Relaxed crystal structures

AgBiP2S6 (P-31c), relaxed in r2SCAN+rVV10:
{"group": "P-31c", "cell": {"a": 6.373, "c": 13.074}, "sites": [["Ag", "2c", "1/3", "2/3", 0.25], ["Bi", "2a", 0, 0, 0.25], ["P", "4f", "1/3", "2/3", 0.6638], ["S", "12i", 0.0247, 0.366, 0.6186]]}

AgBiP2Se6 (P-31c), relaxed in r2SCAN+rVV10:
{"group": "P-31c", "cell": {"a": 6.669, "c": 13.49}, "sites": [["Ag", "2c", "1/3", "2/3", 0.25], ["Bi", "2a", 0, 0, 0.25], ["P", "4f", "1/3", "2/3", 0.6658], ["Se", "12i", 0.0152, 0.3583, 0.6167]]}

AgSbP2S6 (P-31c), relaxed in r2SCAN+rVV10:
{"group": "P-31c", "cell": {"a": 6.317, "c": 13.008}, "sites": [["Ag", "2c", "1/3", "2/3", 0.25], ["Sb", "2a", 0, 0, 0.25], ["P", "4f", "1/3", "2/3", 0.6638], ["S", "12i", 0.0254, 0.3588, 0.6189]]}

AgSbO3 (P-31c), relaxed in r2SCAN+rVV10:
{"group": "P-31c", "cell": {"a": 5.333, "c": 11.066}, "sites": [["Sb", "2c", "1/3", "2/3", 0.25], ["Sb", "2a", 0, 0, 0.25], ["Ag", "4f", "1/3", "2/3", 0.5436], ["O", "12i", -0.0525, 0.282, 0.6488]]}

AgAsP2S6 (P-31c), relaxed in r2SCAN+rVV10:
{"group": "P-31c", "cell": {"a": 6.145, "c": 12.982}, "sites": [["Ag", "2c", "1/3", "2/3", 0.25], ["As", "2a", 0, 0, 0.25], ["P", "4f", "1/3", "2/3", 0.6646], ["S", "12i", 0.0262, 0.3395, 0.6211]]}
